Relaxed point defects in Pt6ZnIn (Fm-3m)

Each is one defect in a periodic cell, named by the atoms that it adds and removes. Nearby atoms may have rearranged, and its site needn't be the most stable one. Unless it was free, the lattice is the bulk crystal's, which may come from another functional.

One Zn vacancy (In6Pt36Zn5), relaxed in r2SCAN:
47
Lattice="7.9174 3.9587 -3.9587 3.9587 -7.9174 -3.9587 -7.9174 3.9587 -3.9587" pbc="T T T"
Pt 1.987 -0.002 -9.906
Pt -1.987 -1.989 -7.92
Pt 1.984 -1.977 -7.921
Pt 5.935 -1.976 -7.919
Pt 9.904 -1.989 -7.916
Zn 0 -0.006 -7.923
In 3.961 0.001 -7.926
Pt 1.982 1.975 -7.922
In 0.002 3.967 -7.919
Pt -1.986 -3.957 -5.947
Pt 1.982 -3.96 -5.934
Pt 5.933 -3.962 -5.936
Pt -3.959 -1.988 -5.947
Pt 0 -1.982 -5.943
Pt 3.959 -1.977 -5.936
Pt 7.918 -1.984 -5.941
Pt -1.982 -0.005 -5.943
Pt 1.979 0 -5.938
Pt 5.941 0.005 -5.933
Pt -3.959 1.984 -5.936
Pt 0 1.977 -5.94
Pt 3.959 1.982 -5.934
Pt -1.974 3.962 -5.94
Pt 1.977 3.96 -5.942
Pt 5.945 3.957 -5.929
Pt 0.002 5.945 -5.945
Zn 0 -3.959 -3.959
In 3.957 -3.967 -3.958
Pt -1.979 -1.979 -3.959
Pt 1.976 -1.975 -3.954
Pt 5.938 -1.979 -3.959
Zn -3.959 0 -3.958
In -0.002 -0.001 -3.95
Zn 3.959 0.006 -3.953
Pt -5.945 1.989 -3.96
Pt -1.977 1.976 -3.958
Pt 1.974 1.977 -3.955
Pt 5.945 1.989 -3.956
In -3.964 3.959 -3.959
Zn 0 3.959 -3.959
In 3.964 3.959 -3.959
Pt 1.979 -3.959 -1.979
Pt 0 -1.97 -1.97
Pt 1.972 0.002 -1.97
Pt -3.959 1.979 -1.979
Pt -0.002 1.972 -1.972
Pt 3.959 1.979 -1.979

One In vacancy (In5Pt36Zn6), relaxed in r2SCAN:
47
Lattice="7.9174 3.9587 -3.9587 3.9587 -7.9174 -3.9587 -7.9174 3.9587 -3.9587" pbc="T T T"
Pt 3.959 -1.974 -9.891
Pt 1.979 0 -9.897
Zn -3.95 -3.953 -7.916
In 0 -3.957 -7.916
Zn 3.95 -3.958 -7.911
Pt -1.979 -1.979 -7.917
Pt 1.959 -1.962 -7.896
Pt 5.938 -1.979 -7.917
Zn -0.008 -0.006 -7.919
In 3.959 0.015 -7.903
Pt -1.966 1.96 -7.906
Pt 1.959 1.964 -7.899
In 0 3.959 -7.917
Zn 3.946 3.957 -7.915
Pt 5.917 -3.98 -5.956
Pt 5.958 0.018 -5.954
Pt 1.979 -3.959 -5.938
Pt -1.959 -3.938 -5.921
Pt -3.95 -1.957 -5.919
Pt 3.95 -1.96 -5.916
Pt 7.917 -1.985 -5.943
Pt 0 -1.923 -5.882
Pt -1.93 -0.002 -5.883
Pt 1.925 0.003 -5.878
Pt -0.007 1.924 -5.882
Pt -3.959 1.979 -5.938
Pt 3.959 1.979 -5.938
Pt -1.966 3.948 -5.919
Pt 1.959 3.941 -5.922
Pt 2 -5.956 -3.98
Zn 0.008 -3.96 -3.965
In 3.959 -3.96 -3.96
Pt -1.925 -1.919 -3.956
Pt 1.93 -1.925 -3.96
Zn 3.972 0.002 -3.961
Pt -1.93 1.925 -3.957
Pt 1.925 1.919 -3.962
Pt -5.951 1.998 -3.97
Pt 5.958 1.995 -3.977
In 3.959 3.944 -3.973
Pt 1.966 -3.948 -1.998
Pt 0.007 -1.924 -2.035
Pt -1.925 -0.003 -2.039
Pt 1.93 0.002 -2.034
Pt 0 1.923 -2.035
Pt -3.95 1.96 -2.001
Pt 3.95 1.957 -1.998
